Relaxed point defects in SiS2 (I-42d)

Each is one defect in a periodic cell, named by the atoms that it adds and removes. Nearby atoms may have rearranged, and its site needn't be the most stable one. Unless it was free, the lattice is the bulk crystal's, which may come from another functional.

Co in place of one Si atom (CoS32Si15, atomic moments summing to 2.5 μB), relaxed in r2SCAN:
48
Lattice="-11.1059 0 0 0 -11.1059 0 -5.5529 -5.5529 8.6998" pbc="T T T"
Si -5.549 -11.102 0.031
Si -5.559 -5.553 0.005
S -9.901 -9.644 1.004
S -1.207 -1.457 1.015
S -4.341 -9.729 1.133
S -6.76 -6.95 1.089
S -1.23 -6.921 1.06
S -9.902 -4.196 1.074
S -4.356 -4.169 1.096
S -6.765 -1.384 1.112
Si -11.111 -8.302 2.135
Si -11.123 -2.81 2.148
Si -5.549 -8.318 2.195
Si -5.558 -2.779 2.19
S -9.731 -12.687 3.224
S -12.477 -9.527 3.237
S -4.15 -12.687 3.267
S -6.943 -9.517 3.284
S -9.729 -7.107 3.254
S -4.152 -7.11 3.27
S -12.493 -4.01 3.275
S -6.94 -3.985 3.281
Si -13.858 -8.322 4.341
Si -8.359 -2.78 4.339
Si -8.346 -8.311 4.356
Si -13.877 -2.798 4.357
S -12.669 -12.505 5.435
S -7.152 -12.506 5.434
S -9.557 -9.719 5.419
S -3.965 -9.712 5.423
S -12.643 -6.946 5.436
S -9.57 -4.174 5.417
S -7.148 -6.93 5.46
S -3.967 -4.186 5.461
Si -13.877 -11.111 6.513
Si -8.347 -11.098 6.512
Si -8.363 -5.534 6.546
Si -13.838 -5.555 6.551
S -12.451 -15.434 7.617
S -15.28 -12.317 7.582
S -9.715 -12.306 7.619
S -12.496 -9.903 7.611
S -6.936 -9.888 7.572
S -9.727 -6.76 7.638
S -6.992 -15.443 7.657
S -15.173 -6.751 7.698
Si -5.563 -11.105 8.666
Co -5.551 -5.556 8.69

Co in place of one Si atom (CoS32Si15, charge +2, atomic moments summing to 0.8 μB), relaxed in r2SCAN:
48
Lattice="-11.1059 0 0 0 -11.1059 0 -5.5529 -5.5529 8.6998" pbc="T T T"
Si -5.565 -5.562 0.002
Si -5.559 -0.007 0.002
S -9.976 -9.749 1.071
S -4.335 -9.738 1.079
S -6.772 -6.958 1.084
S -1.236 -6.968 1.059
S -9.865 -4.158 1.071
S -4.36 -4.174 1.091
S -6.793 -1.396 1.051
S -1.125 -1.361 1.087
Si -11.176 -8.3 2.231
Si -5.552 -8.333 2.158
Si -11.031 -2.807 2.224
Si -5.57 -2.776 2.151
S -4.171 -12.642 3.213
S -6.932 -9.57 3.242
S -9.685 -7.15 3.214
S -12.538 -3.961 3.187
S -9.694 -12.659 3.299
S -12.486 -9.559 3.314
S -4.158 -7.132 3.254
S -6.935 -3.979 3.28
Si -2.802 -13.843 4.317
Si -8.315 -8.377 4.342
Si -8.289 -13.866 4.379
Si -2.822 -8.358 4.365
S -12.681 -12.515 5.434
S -9.537 -9.736 5.434
S -7.108 -6.953 5.403
S -4.004 -4.168 5.375
S -7.09 -12.507 5.499
S -4.02 -9.745 5.454
S -12.698 -6.997 5.498
S -9.52 -4.136 5.497
Si -13.885 -11.124 6.533
Si -8.361 -5.622 6.48
Si -13.847 -5.481 6.456
Si -8.331 -11.102 6.557
S -6.904 -15.525 7.631
S -12.499 -15.425 7.616
S -15.273 -12.335 7.634
S -9.711 -12.318 7.629
S -12.494 -9.911 7.6
S -6.932 -9.878 7.634
S -15.29 -6.677 7.6
S -9.69 -6.79 7.651
Si -16.656 -11.106 8.698
Co -16.651 -5.561 8.695

In in place of one Si atom (InS32Si15, charge -1), loosely relaxed in r2SCAN:
48
Lattice="-11.1059 0 0 0 -11.1059 0 -5.5529 -5.5529 8.6998" pbc="T T T"
Si -5.552 -11.107 0.011
S -4.358 -9.734 1.132
S -6.755 -6.953 1.079
S -1.172 -6.946 1.09
S -9.949 -4.171 1.103
S -4.36 -4.167 1.094
S -6.755 -1.388 1.113
S -9.689 -9.537 1.195
S -1.42 -1.567 1.183
Si -10.986 -8.273 2.188
Si -5.542 -8.315 2.197
Si -11.231 -2.824 2.19
Si -5.571 -2.789 2.198
S -9.793 -12.684 3.197
S -12.419 -9.522 3.2
S -4.115 -7.122 3.241
S -4.19 -12.733 3.331
S -6.918 -9.476 3.334
S -6.988 -3.981 3.252
S -9.71 -7.02 3.37
S -12.497 -4.076 3.377
Si -13.81 -8.345 4.298
Si -8.408 -2.76 4.302
Si -8.318 -8.251 4.397
Si -13.903 -2.853 4.4
S -12.58 -6.954 5.325
S -9.635 -4.162 5.328
S -7.183 -12.467 5.363
S -9.541 -9.672 5.444
S -3.933 -9.741 5.362
S -12.684 -12.545 5.455
S -7.134 -6.874 5.503
S -3.976 -4.248 5.496
Si -13.875 -11.116 6.498
Si -8.345 -11.087 6.497
Si -13.83 -5.676 6.51
Si -8.377 -5.428 6.508
S -7.106 -15.236 7.494
S -15.073 -6.972 7.53
S -12.481 -15.495 7.59
S -15.277 -12.3 7.58
S -9.709 -12.302 7.612
S -12.495 -9.905 7.601
S -6.933 -9.903 7.57
S -9.706 -6.714 7.609
In -16.655 -16.654 8.697
Si -11.109 -11.106 8.696
Si -5.56 -11.104 8.687

In in place of one Si atom (InS32Si15, charge +1), loosely relaxed in r2SCAN:
48
Lattice="-11.1059 0 0 0 -11.1059 0 -5.5529 -5.5529 8.6998" pbc="T T T"
S -4.351 -9.695 0.985
S -6.766 -6.928 0.987
S -4.364 -4.178 0.985
S -6.782 -1.403 0.97
S -1.196 -6.895 1.077
S -9.871 -4.238 1.072
S -1.437 -1.866 1.263
In -11.326 -11.009 1.365
S -9.691 -9.351 1.374
Si -5.547 -8.289 2.078
Si -5.575 -2.796 2.069
Si -10.984 -8.001 2.323
Si -11.172 -3.085 2.298
S -4.177 -12.715 3.154
S -6.913 -9.479 3.189
S -4.133 -7.087 3.157
S -6.962 -4.002 3.172
S -9.831 -12.85 3.335
S -12.345 -9.331 3.389
S -9.685 -6.835 3.512
S -12.482 -4.253 3.494
Si -2.777 -2.813 4.249
Si -8.314 -8.285 4.298
Si -8.225 -13.88 4.358
Si -2.914 -8.324 4.367
S -12.695 -12.511 5.33
S -7.046 -12.404 5.314
S -4.073 -9.835 5.288
S -4.092 -4.069 5.332
S -9.511 -9.699 5.36
S -7 -7.051 5.405
S -12.964 -7.046 5.718
S -9.274 -4.088 5.701
Si -13.917 -11.149 6.427
Si -8.294 -11.078 6.444
Si -8.118 -5.662 6.524
Si -14.096 -5.422 6.505
S -6.297 -15.884 7.512
S -15.284 -12.35 7.541
S -9.691 -12.295 7.513
S -12.53 -9.923 7.497
S -6.909 -9.889 7.548
S -15.878 -6.268 7.537
S -12.577 -15.449 7.577
S -9.593 -6.74 7.642
Si -11.116 -11.107 8.58
Si -5.538 -11.116 8.63
Si -11.116 -5.547 8.615

In in place of one Si atom (InS32Si15, charge +3), loosely relaxed in r2SCAN:
48
Lattice="-11.1059 0 0 0 -11.1059 0 -5.5529 -5.5529 8.6998" pbc="T T T"
Si -5.482 -5.58 0.073
Si -0.244 -5.291 0.157
S -10.167 -8.552 0.323
S -4.228 -9.858 0.985
S -6.677 -7.056 1.061
S -6.668 -1.458 1.105
S -4.286 -4.24 1.21
S -9.996 -4.057 1.169
S -1.547 -1.568 1.271
S -1.515 -6.483 1.375
Si -5.456 -8.491 2.074
Si -5.517 -2.835 2.249
Si -11.27 -7.765 2.327
Si -11.262 -2.742 2.325
S -6.94 -9.67 3.108
S -12.247 -9.468 3.107
S -7.028 -3.985 3.243
S -9.8 -12.581 3.252
S -4.151 -7.327 3.307
S -4.182 -12.771 3.446
S -9.526 -6.914 3.414
S -12.425 -4.032 3.559
Si -8.355 -13.785 4.273
Si -13.776 -8.487 4.31
Si -8.142 -8.438 4.298
Si -13.949 -2.912 4.519
S -9.503 -9.679 5.337
S -12.553 -7.047 5.279
S -7.127 -6.82 5.326
S -7.121 -12.448 5.384
S -3.854 -9.963 5.36
S -4.025 -4.384 5.528
S -12.681 -12.763 5.75
Si -9.049 -5.948 5.665
S -9.477 -3.93 5.673
Si -8.335 -11.074 6.464
Si -13.773 -5.737 6.482
Si -13.701 -11.161 6.581
S -9.753 -6.898 7.411
S -6.962 -9.763 7.48
S -12.456 -15.57 7.574
S -9.666 -12.278 7.6
S -14.843 -7.174 7.576
S -15.6 -12.266 7.743
S -12.504 -9.918 7.761
S -6.336 -14.878 8.337
In -5.71 -6.182 8.297
Si -11.065 -5.663 8.626

In in place of one Si atom (InS32Si15, atomic moments summing to 0.7 μB), loosely relaxed in r2SCAN:
48
Lattice="-11.1059 0 0 0 -11.1059 0 -5.5529 -5.5529 8.6998" pbc="T T T"
Si -5.545 -11.099 0.016
In -0.023 -11.081 0.017
S -4.345 -9.735 1.143
S -6.756 -6.96 1.075
S -1.203 -6.93 1.089
S -9.94 -4.176 1.088
S -4.351 -4.179 1.081
S -1.416 -1.635 1.142
S -6.751 -1.383 1.107
S -9.708 -9.506 1.196
Si -11.04 -8.256 2.196
Si -5.542 -8.313 2.198
Si -11.202 -2.862 2.217
Si -5.557 -2.79 2.17
S -9.791 -12.679 3.193
S -12.434 -9.527 3.216
S -4.136 -12.731 3.279
S -6.928 -9.478 3.327
S -4.125 -7.113 3.252
S -6.963 -3.974 3.252
S -9.723 -7.022 3.368
S -12.489 -4.096 3.39
Si -13.838 -8.346 4.308
Si -8.388 -2.751 4.29
Si -8.319 -8.264 4.409
Si -13.887 -2.852 4.405
S -9.622 -4.175 5.3
S -7.172 -12.464 5.362
S -9.552 -9.676 5.446
S -3.953 -9.738 5.382
S -12.593 -6.978 5.369
S -12.68 -12.533 5.453
S -7.127 -6.875 5.496
S -3.983 -4.235 5.493
Si -13.881 -11.121 6.511
Si -8.349 -11.089 6.496
Si -13.816 -5.627 6.518
Si -8.384 -5.448 6.496
S -7.124 -15.23 7.496
S -12.462 -15.466 7.594
S -15.285 -12.315 7.583
S -9.709 -12.312 7.601
S -12.501 -9.909 7.606
S -6.93 -9.896 7.56
S -15.045 -6.936 7.567
S -9.705 -6.717 7.61
Si -11.111 -11.115 8.689
Si -5.568 -11.11 8.676

In in place of one Si atom (InS32Si15, charge +2, atomic moments summing to 0.7 μB), loosely relaxed in r2SCAN:
48
Lattice="-11.1059 0 0 0 -11.1059 0 -5.5529 -5.5529 8.6998" pbc="T T T"
S -4.3 -9.681 0.92
S -6.728 -6.935 0.917
S -4.293 -4.214 0.91
S -9.906 -4.145 1.047
S -6.696 -1.384 0.998
S -1.181 -6.896 1.118
S -1.55 -1.946 1.309
In -1.021 -10.684 1.425
S -9.934 -9.633 1.471
Si -5.531 -8.286 2.034
Si -5.489 -2.834 1.981
Si -10.943 -8.029 2.324
Si -11.113 -3.043 2.398
S -3.888 -12.798 2.999
S -6.929 -9.505 3.07
S -4.177 -7.076 3.17
S -6.832 -3.979 3.179
S -9.746 -12.785 3.306
S -9.595 -6.848 3.409
S -12.38 -9.244 3.536
S -12.352 -4.274 3.609
Si -8.261 -8.304 4.244
Si -8.174 -13.858 4.315
Si -13.767 -2.883 4.379
Si -3.029 -8.292 4.453
S -6.977 -12.405 5.29
S -4.125 -9.899 5.288
S -9.462 -9.688 5.332
S -12.651 -12.497 5.39
S -6.953 -7.061 5.359
S -4.111 -4.041 5.376
S -9.248 -4.095 5.608
S -13.077 -7.051 5.828
Si -8.245 -11.074 6.404
Si -8.128 -5.685 6.433
Si -13.918 -11.139 6.466
Si -14.18 -5.41 6.618
S -9.647 -12.306 7.443
S -6.368 -15.901 7.541
S -12.502 -9.901 7.48
S -6.887 -9.888 7.548
S -12.608 -15.434 7.622
S -15.245 -12.352 7.619
S -9.611 -6.751 7.556
S -15.96 -6.259 7.617
Si -11.076 -11.124 8.509
Si -11.09 -5.541 8.563
Si -5.541 -11.115 8.652

Ni in place of one Si atom (NiS32Si15, charge -2, atomic moments summing to 1.7 μB), relaxed in r2SCAN:
48
Lattice="-11.1059 0 0 0 -11.1059 0 -5.5529 -5.5529 8.6998" pbc="T T T"
Si -5.547 -11.105 0.013
Si -5.557 -5.553 0.01
Si -0.009 -5.551 0.007
S -9.885 -9.7 1.087
S -4.358 -9.732 1.15
S -6.765 -6.953 1.084
S -1.192 -6.93 1.099
S -9.932 -4.183 1.107
S -4.349 -4.171 1.098
S -6.745 -1.388 1.125
S -1.236 -1.412 1.072
Si -11.034 -8.366 2.121
Si -11.192 -2.733 2.118
Si -5.564 -8.331 2.204
Si -5.545 -2.774 2.204
S -9.714 -12.683 3.198
S -12.496 -9.524 3.214
S -4.147 -12.707 3.3
S -6.964 -9.506 3.297
S -9.746 -7.095 3.304
S -4.175 -7.122 3.278
S -12.462 -4.001 3.318
S -6.928 -3.979 3.284
Si -13.831 -8.318 4.326
Si -8.39 -2.785 4.322
Si -8.353 -8.276 4.374
Si -13.869 -2.83 4.384
S -12.607 -6.911 5.326
S -9.608 -4.206 5.316
S -7.166 -12.513 5.425
S -9.548 -9.719 5.434
S -3.953 -9.701 5.424
S -12.677 -12.497 5.45
S -7.162 -6.915 5.485
S -3.947 -4.206 5.49
Si -13.887 -11.101 6.517
Si -8.337 -11.104 6.511
Si -13.849 -5.656 6.565
Si -8.351 -5.441 6.553
S -12.445 -15.471 7.591
S -7.11 -15.33 7.623
S -15.276 -12.302 7.595
S -9.713 -12.306 7.628
S -12.495 -9.901 7.622
S -6.936 -9.903 7.58
S -9.73 -6.731 7.608
S -15.061 -6.868 7.668
Ni -5.554 -5.554 8.524

Ni in place of one Si atom (NiS32Si15, atomic moments summing to 1.6 μB), relaxed in r2SCAN:
48
Lattice="-11.1059 0 0 0 -11.1059 0 -5.5529 -5.5529 8.6998" pbc="T T T"
Si -5.547 -11.099 0.027
Si -5.56 -5.554 0.009
S -9.899 -9.622 0.977
S -1.211 -1.474 0.988
S -4.339 -9.729 1.136
S -6.759 -6.951 1.096
S -1.235 -6.918 1.071
S -9.902 -4.203 1.08
S -4.356 -4.167 1.096
S -6.762 -1.379 1.11
Si -11.118 -8.315 2.129
Si -11.124 -2.8 2.137
Si -5.547 -8.321 2.199
Si -5.558 -2.775 2.188
S -9.73 -12.683 3.218
S -12.48 -9.536 3.239
S -9.726 -7.121 3.241
S -4.152 -12.684 3.268
S -6.938 -9.523 3.289
S -4.15 -7.109 3.273
S -12.501 -4 3.261
S -6.94 -3.984 3.276
Si -13.859 -8.325 4.341
Si -8.358 -2.778 4.333
Si -8.345 -8.319 4.358
Si -13.879 -2.793 4.359
S -12.67 -12.502 5.438
S -7.152 -12.507 5.435
S -9.558 -9.723 5.422
S -3.967 -9.711 5.426
S -12.649 -6.953 5.45
S -9.562 -4.171 5.419
S -7.15 -6.932 5.458
S -3.969 -4.183 5.46
Si -13.88 -11.111 6.518
Si -8.348 -11.102 6.516
Si -8.355 -5.534 6.549
Si -13.842 -5.548 6.556
S -12.441 -15.428 7.608
S -15.286 -12.318 7.58
S -9.719 -12.309 7.622
S -12.499 -9.905 7.619
S -6.939 -9.891 7.574
S -9.727 -6.761 7.635
S -7.005 -15.435 7.666
S -15.142 -6.751 7.725
Si -5.567 -11.108 8.67
Ni -5.549 -5.554 8.682

Ni in place of one Si atom (NiS32Si15, charge +2, atomic moments summing to 1.5 μB), relaxed in r2SCAN:
48
Lattice="-11.1059 0 0 0 -11.1059 0 -5.5529 -5.5529 8.6998" pbc="T T T"
Si -5.545 -11.094 0.016
Si -5.575 -5.563 0.016
S -9.936 -9.69 1.016
S -1.14 -1.371 1.023
S -4.324 -9.736 1.119
S -6.772 -6.964 1.105
S -1.244 -6.951 1.076
S -9.872 -4.184 1.085
S -4.368 -4.166 1.093
S -6.789 -1.367 1.076
Si -11.174 -8.333 2.189
Si -5.539 -8.322 2.191
Si -11.047 -2.775 2.165
Si -5.578 -2.773 2.164
S -12.564 -3.929 3.142
S -9.703 -12.636 3.249
S -4.198 -12.645 3.249
S -9.671 -7.184 3.18
S -12.484 -9.576 3.297
S -6.896 -9.558 3.3
S -4.136 -7.116 3.264
S -6.953 -3.979 3.269
Si -8.344 -13.878 4.345
Si -2.812 -13.85 4.332
Si -8.307 -8.37 4.366
Si -2.784 -8.347 4.357
S -12.687 -12.507 5.433
S -9.542 -9.743 5.435
S -7.125 -6.916 5.42
S -9.602 -4.175 5.384
S -3.988 -4.195 5.402
S -7.134 -12.558 5.518
S -3.999 -9.707 5.468
S -12.635 -6.974 5.451
Si -13.89 -11.116 6.538
Si -8.399 -5.56 6.468
Si -13.8 -5.503 6.472
Si -8.348 -11.111 6.568
S -12.454 -15.403 7.602
S -15.29 -12.334 7.613
S -9.729 -12.326 7.641
S -12.5 -9.91 7.616
S -6.94 -9.885 7.622
S -7.057 -15.44 7.667
S -9.689 -6.77 7.657
S -15.07 -6.689 7.771
Ni -5.549 -5.522 8.601
Si -5.558 -11.109 8.698

Ni in place of one Si atom (NiS32Si15, charge -4, atomic moments summing to 1.4 μB), loosely relaxed in r2SCAN:
48
Lattice="-11.1059 0 0 0 -11.1059 0 -5.5529 -5.5529 8.6998" pbc="T T T"
Si -5.546 -11.077 0.01
Ni -11.106 -0.032 0.006
S -9.84 -9.593 1.037
S -4.402 -4.189 1.006
S -4.402 -9.648 1.12
S -1.191 -6.908 1.113
S -9.934 -4.217 1.135
S -1.305 -1.52 1.054
S -6.727 -1.365 1.13
S -6.906 -6.856 1.355
Si -10.998 -8.345 2.115
Si -11.24 -2.774 2.114
Si -5.637 -8.286 2.234
Si -5.538 -2.813 2.161
S -9.739 -12.715 3.164
S -12.492 -9.528 3.18
S -6.942 -4.007 3.225
S -4.121 -12.763 3.263
S -6.961 -9.508 3.346
S -4.171 -7.129 3.286
S -9.793 -7.09 3.4
S -12.439 -4.054 3.394
Si -13.819 -8.332 4.306
Si -8.339 -2.763 4.277
Si -8.357 -8.274 4.41
Si -13.866 -2.867 4.395
S -7.033 -12.423 5.129
S -12.624 -6.928 5.338
S -9.556 -4.143 5.346
S -12.693 -12.499 5.448
S -3.96 -9.723 5.374
S -9.49 -9.737 5.477
S -7.158 -6.903 5.496
S -3.961 -4.204 5.516
Si -8.212 -11.182 6.454
Si -13.905 -11.097 6.513
Si -13.893 -5.69 6.6
Si -8.297 -5.386 6.579
S -6.841 -9.908 7.509
S -12.465 -15.477 7.582
S -7.009 -15.355 7.63
S -15.278 -12.319 7.583
S -9.683 -12.248 7.587
S -12.578 -9.883 7.645
S -9.721 -6.682 7.604
S -15.122 -6.85 7.694
Si -11.212 -11.199 8.69
Si -5.554 -11.111 8.698

Ni in place of one Si atom (NiS32Si15, charge -3, atomic moments summing to 0.9 μB), relaxed in r2SCAN:
48
Lattice="-11.1059 0 0 0 -11.1059 0 -5.5529 -5.5529 8.6998" pbc="T T T"
Si -5.541 -11.103 0.001
Si -5.554 -5.549 0.002
Si -0.007 -5.543 0.002
S -9.823 -9.588 1.025
S -6.757 -6.949 1.077
S -1.183 -6.903 1.107
S -9.939 -4.183 1.109
S -4.35 -4.166 1.092
S -1.299 -1.494 1.052
S -6.74 -1.385 1.121
S -4.357 -9.732 1.151
Si -10.98 -8.34 2.1
Si -11.241 -2.748 2.111
Si -5.559 -8.328 2.204
Si -5.544 -2.769 2.204
S -9.733 -12.694 3.183
S -12.477 -9.51 3.181
S -4.139 -12.72 3.301
S -6.972 -9.488 3.289
S -4.167 -7.118 3.27
S -6.93 -3.977 3.276
S -9.759 -7.063 3.361
S -12.443 -4.03 3.384
Si -13.801 -8.313 4.305
Si -8.404 -2.785 4.312
Si -8.347 -8.249 4.386
Si -13.868 -2.852 4.402
S -12.612 -6.902 5.322
S -9.585 -4.208 5.33
S -12.679 -12.485 5.442
S -7.171 -12.51 5.409
S -9.54 -9.719 5.428
S -3.937 -9.687 5.407
S -7.143 -6.929 5.51
S -3.953 -4.189 5.525
Si -13.888 -11.091 6.506
Si -8.33 -11.103 6.501
Si -13.881 -5.679 6.598
Si -8.299 -5.413 6.587
S -12.439 -15.477 7.581
S -7.025 -15.361 7.629
S -15.277 -12.29 7.577
S -9.706 -12.305 7.628
S -12.493 -9.893 7.62
S -6.931 -9.9 7.562
S -9.719 -6.719 7.605
S -15.109 -6.843 7.691
Ni -16.649 -5.57 8.692

Ni in place of one Si atom (NiS32Si15, charge -1, atomic moments summing to 2.4 μB), relaxed in r2SCAN:
48
Lattice="-11.1059 0 0 0 -11.1059 0 -5.5529 -5.5529 8.6998" pbc="T T T"
Si -5.55 -11.104 0.001
Si -5.56 -5.553 0.006
S -9.871 -9.672 1.105
S -4.348 -9.729 1.116
S -6.764 -6.951 1.084
S -1.201 -6.939 1.087
S -9.923 -4.174 1.094
S -4.353 -4.17 1.095
S -6.761 -1.39 1.093
S -1.242 -1.432 1.098
Si -11.065 -8.333 2.16
Si -5.557 -8.332 2.186
Si -11.159 -2.765 2.158
Si -5.554 -2.77 2.184
S -9.717 -12.682 3.228
S -12.488 -9.525 3.242
S -4.153 -12.684 3.266
S -6.953 -9.525 3.273
S -9.735 -7.095 3.304
S -4.164 -7.124 3.263
S -12.475 -4.005 3.312
S -6.934 -3.977 3.273
Si -13.855 -8.323 4.339
Si -8.362 -2.78 4.336
Si -8.342 -8.307 4.359
Si -13.88 -2.799 4.36
S -12.68 -12.494 5.44
S -7.148 -12.511 5.441
S -9.547 -9.727 5.426
S -3.97 -9.706 5.431
S -12.639 -6.927 5.383
S -9.57 -4.189 5.379
S -7.14 -6.948 5.462
S -3.973 -4.172 5.454
Si -13.888 -11.104 6.519
Si -8.337 -11.104 6.518
Si -13.877 -5.596 6.529
Si -8.324 -5.502 6.529
S -12.474 -15.464 7.597
S -6.968 -15.419 7.569
S -15.275 -12.309 7.602
S -9.717 -12.308 7.623
S -12.495 -9.901 7.615
S -6.941 -9.898 7.592
S -15.204 -6.785 7.593
S -9.709 -6.738 7.618
Si -5.562 -11.105 8.698
Ni -5.548 -5.553 8.691

Ni in place of one Si atom (NiS32Si15, charge +1, atomic moments summing to 2.2 μB), relaxed in r2SCAN:
48
Lattice="-11.1059 0 0 0 -11.1059 0 -5.5529 -5.5529 8.6998" pbc="T T T"
Si -5.544 -11.096 0.028
Si -5.565 -5.558 0.007
S -9.901 -9.611 0.966
S -1.19 -1.475 0.97
S -4.33 -9.731 1.131
S -6.762 -6.955 1.098
S -1.238 -6.936 1.06
S -9.897 -4.188 1.072
S -4.363 -4.169 1.094
S -6.774 -1.375 1.095
Si -11.13 -8.298 2.16
Si -5.542 -8.317 2.194
Si -11.11 -2.817 2.167
Si -5.568 -2.778 2.177
S -9.744 -12.666 3.231
S -9.711 -7.119 3.239
S -12.522 -4.004 3.246
S -4.162 -12.677 3.255
S -12.463 -9.55 3.254
S -6.929 -9.526 3.29
S -4.135 -7.115 3.267
S -6.954 -3.978 3.272
Si -13.866 -8.341 4.343
Si -8.358 -2.767 4.336
Si -2.792 -2.789 4.349
Si -8.329 -8.325 4.366
S -12.678 -12.519 5.435
S -7.15 -12.507 5.446
S -9.556 -9.715 5.426
S -3.975 -9.721 5.43
S -9.573 -4.165 5.419
S -3.985 -4.197 5.447
S -12.646 -6.97 5.463
S -7.129 -6.92 5.454
Si -13.88 -11.12 6.519
Si -8.354 -11.098 6.526
Si -13.821 -5.528 6.525
Si -8.369 -5.544 6.521
S -12.446 -15.418 7.609
S -15.291 -12.326 7.587
S -9.721 -12.313 7.621
S -12.502 -9.911 7.613
S -6.939 -9.885 7.586
S -9.708 -6.76 7.648
S -7.008 -15.439 7.681
S -15.127 -6.728 7.75
Si -5.565 -11.107 8.671
Ni -5.542 -5.546 8.684

Cr in place of one Si atom (CrS32Si15, atomic moments summing to 1.8 μB), relaxed in r2SCAN:
48
Lattice="-11.1059 0 0 0 -11.1059 0 -5.5529 -5.5529 8.6998" pbc="T T T"
Cr -11.104 -0.007 -0.001
S -9.88 -9.662 1.098
S -4.354 -9.726 1.104
S -6.762 -6.947 1.084
S -1.212 -6.943 1.084
S -9.907 -4.18 1.095
S -4.354 -4.168 1.092
S -1.234 -1.451 1.098
S -6.76 -1.39 1.084
Si -11.097 -8.301 2.192
Si -5.555 -8.324 2.183
Si -11.124 -2.807 2.193
Si -5.557 -2.774 2.178
S -9.724 -12.679 3.243
S -4.155 -12.678 3.258
S -12.479 -9.533 3.26
S -6.946 -9.527 3.271
S -9.724 -7.092 3.292
S -4.158 -7.116 3.26
S -12.496 -4.014 3.297
S -6.937 -3.981 3.272
Si -13.871 -8.327 4.34
Si -8.342 -2.772 4.341
Si -8.335 -8.317 4.356
Si -2.782 -2.787 4.354
S -12.678 -12.501 5.437
S -7.135 -12.504 5.443
S -9.542 -9.722 5.427
S -3.978 -9.713 5.428
S -12.643 -6.939 5.401
S -7.134 -6.934 5.446
S -9.566 -4.163 5.403
S -3.981 -4.18 5.439
Si -13.884 -11.105 6.517
Si -8.336 -11.102 6.522
Si -13.849 -5.563 6.502
Si -8.357 -5.533 6.506
S -12.48 -15.446 7.598
S -6.984 -15.428 7.594
S -15.272 -12.309 7.605
S -9.714 -12.309 7.618
S -12.494 -9.899 7.605
S -6.936 -9.898 7.6
S -15.197 -6.779 7.603
S -9.715 -6.753 7.614
Si -11.108 -16.655 8.698
Si -11.112 -11.105 8.699
Si -5.559 -11.107 8.696

Cr in place of one Si atom (CrS32Si15, charge -2, atomic moments summing to 3.2 μB), relaxed in r2SCAN:
48
Lattice="-11.1059 0 0 0 -11.1059 0 -5.5529 -5.5529 8.6998" pbc="T T T"
Si -5.548 -11.107 0.03
Si -5.557 -5.552 0.004
S -9.743 -9.469 0.985
S -1.375 -1.62 1.012
S -6.759 -6.954 1.08
S -1.191 -6.903 1.09
S -9.939 -4.203 1.103
S -4.356 -4.17 1.1
S -4.36 -9.74 1.17
S -6.743 -1.384 1.151
Si -10.981 -8.292 2.101
Si -11.247 -2.81 2.117
Si -5.556 -8.32 2.211
Si -5.555 -2.787 2.217
S -9.786 -12.697 3.166
S -12.431 -9.515 3.16
S -4.162 -12.743 3.342
S -6.956 -9.471 3.329
S -4.137 -7.12 3.257
S -6.967 -3.985 3.27
S -9.744 -7.039 3.352
S -12.477 -4.063 3.374
Si -13.782 -8.322 4.287
Si -8.431 -2.781 4.295
Si -8.348 -8.238 4.397
Si -13.879 -2.87 4.416
S -12.577 -6.921 5.321
S -9.628 -4.186 5.331
S -7.198 -12.5 5.37
S -9.555 -9.695 5.429
S -3.916 -9.703 5.365
S -12.672 -12.52 5.45
S -7.157 -6.883 5.521
S -3.953 -4.242 5.538
Si -13.874 -11.099 6.49
Si -8.349 -11.099 6.486
Si -13.826 -5.69 6.584
Si -8.367 -5.415 6.577
S -15.285 -12.286 7.545
S -6.932 -9.908 7.534
S -12.437 -15.479 7.593
S -9.712 -12.302 7.62
S -12.495 -9.901 7.616
S -9.744 -6.727 7.605
S -7.168 -15.289 7.676
S -14.991 -6.931 7.71
Si -5.564 -11.099 8.672
Cr -5.541 -5.564 8.678

Cr in place of one Si atom (CrS32Si15, charge -4, atomic moments summing to 3.3 μB), loosely relaxed in r2SCAN:
48
Lattice="-11.1059 0 0 0 -11.1059 0 -5.5529 -5.5529 8.6998" pbc="T T T"
Si -5.551 -5.447 0.04
S -9.832 -9.654 1.041
S -4.417 -9.661 1.039
S -1.151 -6.952 0.97
S -6.792 -6.886 1.042
S -1.203 -1.487 0.988
S -9.938 -4.307 1.179
S -4.306 -4.135 1.155
S -6.678 -1.358 1.219
Si -10.997 -8.369 2.037
Si -5.605 -8.293 2.137
Si -11.228 -2.776 2.133
Si -5.409 -2.659 2.303
S -9.654 -12.706 3.121
S -12.542 -9.487 3.069
S -3.994 -12.588 3.247
S -4.2 -7.097 3.182
S -6.995 -9.467 3.251
S -9.823 -7.082 3.342
S -6.82 -3.922 3.344
S -12.43 -3.884 3.455
Si -2.733 -8.289 4.23
Si -8.39 -8.255 4.347
Si -8.373 -2.787 4.3
Si -13.826 -13.803 4.729
S -12.469 -12.089 5.312
S -12.688 -6.882 5.268
S -9.618 -4.217 5.251
S -9.55 -9.726 5.411
S -3.932 -9.621 5.384
S -7.179 -12.521 5.454
S -7.196 -6.917 5.489
S -4.536 -4.892 6.04
Si -8.325 -11.078 6.512
Si -13.756 -10.951 6.471
Si -8.413 -5.448 6.544
Si -14.024 -5.943 6.726
S -15.176 -12.249 7.45
S -12.58 -15.578 7.547
S -6.879 -9.896 7.533
S -9.821 -6.748 7.545
S -7.285 -15.358 7.718
S -9.72 -12.231 7.654
S -12.495 -9.746 7.738
S -14.77 -7.302 8.056
Cr -5.453 -5.737 8.12
Si -16.589 -11.127 8.63
Si -11.162 -5.543 8.673
